Relaxed structures: In0.9375Ga0.0625As0.3125P0.6875/In0.6875Ga0.3125As0.5P0.5 on InP(001)

Each layer is strained to the substrate's lattice, and an alloy is one quasirandom cell.

A superlattice of the two layers (As23Ga7In41P25), relaxed in r2SCAN:
96
Lattice="8.3226 0 0 0 8.3226 0 0 0 35.2884" pbc="T T T"
In 8.246 4.217 0.744
In 4.231 4.206 0.788
In 4.182 8.275 0.824
In 8.291 8.254 0.779
As 2.063 4.205 2.231
P 2.06 8.272 2.235
P 6.256 4.197 2.299
P 6.253 8.284 2.299
In 2.067 2.038 3.68
In 6.253 2.085 3.69
In 6.283 6.235 3.815
In 2.034 6.279 3.804
As 0.001 2.084 5.25
As 4.159 2.085 5.225
P 0.009 6.235 5.325
As 4.147 6.233 5.315
In 4.18 0.03 6.806
In 4.134 4.126 6.841
In 0.026 4.17 6.812
In 8.305 8.309 6.779
P 6.249 0.001 8.245
P 6.248 4.166 8.244
As 2.075 0.102 8.338
P 2.073 4.064 8.342
Ga 2.076 2.129 9.733
In 6.247 2.08 9.687
In 2.082 6.206 9.736
In 6.241 6.25 9.694
P 0.092 2.083 11.057
P 4.071 2.085 11.062
P 4.174 6.252 11.158
P 8.311 6.252 11.157
In 8.306 4.137 12.544
In 0.025 0.036 12.576
In 4.138 0.028 12.585
In 4.181 4.146 12.557
P 6.248 0.025 14.018
P 6.251 4.147 14.016
P 2.076 0.013 14.077
As 2.075 4.157 14.08
In 6.241 2.092 15.492
In 6.287 6.241 15.464
In 2.085 2.043 15.593
In 2.036 6.288 15.566
As 4.191 6.228 17.012
P 8.292 6.243 17.028
As 4.203 2.1 17.104
As 8.285 2.089 17.094
In 4.166 4.206 18.646
In 8.321 4.23 18.583
In 4.213 8.286 18.573
In 8.272 8.263 18.557
As 2.083 8.311 20.032
P 2.063 4.187 20.055
As 6.265 4.27 20.217
As 6.24 8.216 20.193
In 2.092 2.119 21.516
In 6.231 2.066 21.646
In 2.063 6.219 21.562
Ga 6.272 6.26 21.658
P 8.257 6.321 22.968
As 0.051 1.987 23.106
As 4.23 6.225 23.055
As 4.11 2.097 23.171
In 0.008 4.241 24.433
Ga 0.059 8.22 24.386
Ga 4.101 8.281 24.428
Ga 4.15 4.202 24.485
P 6.15 4.175 25.75
P 2.07 8.188 25.736
As 6.254 8.304 25.669
P 2.169 4.278 25.814
In 2.067 2.057 27.122
In 6.267 2.103 27.177
Ga 2.101 6.247 27.153
In 6.221 6.217 27.223
P 0.124 6.222 28.5
P 4.036 6.245 28.547
P 0.016 2.098 28.62
As 4.157 2.077 28.683
In 0.018 8.283 29.992
In 0.061 4.2 30.054
In 4.105 4.254 30.121
In 4.148 8.228 30.104
P 2.061 4.182 31.602
As 6.265 4.289 31.605
As 6.278 8.186 31.598
As 2.048 8.314 31.601
In 6.238 2.069 33.012
In 2.081 2.127 33.07
In 2.017 6.207 33.111
Ga 6.305 6.244 33.09
As 4.268 6.248 34.47
P 8.207 6.243 34.507
As 4.18 2.073 34.6
As 8.3 2.071 34.584
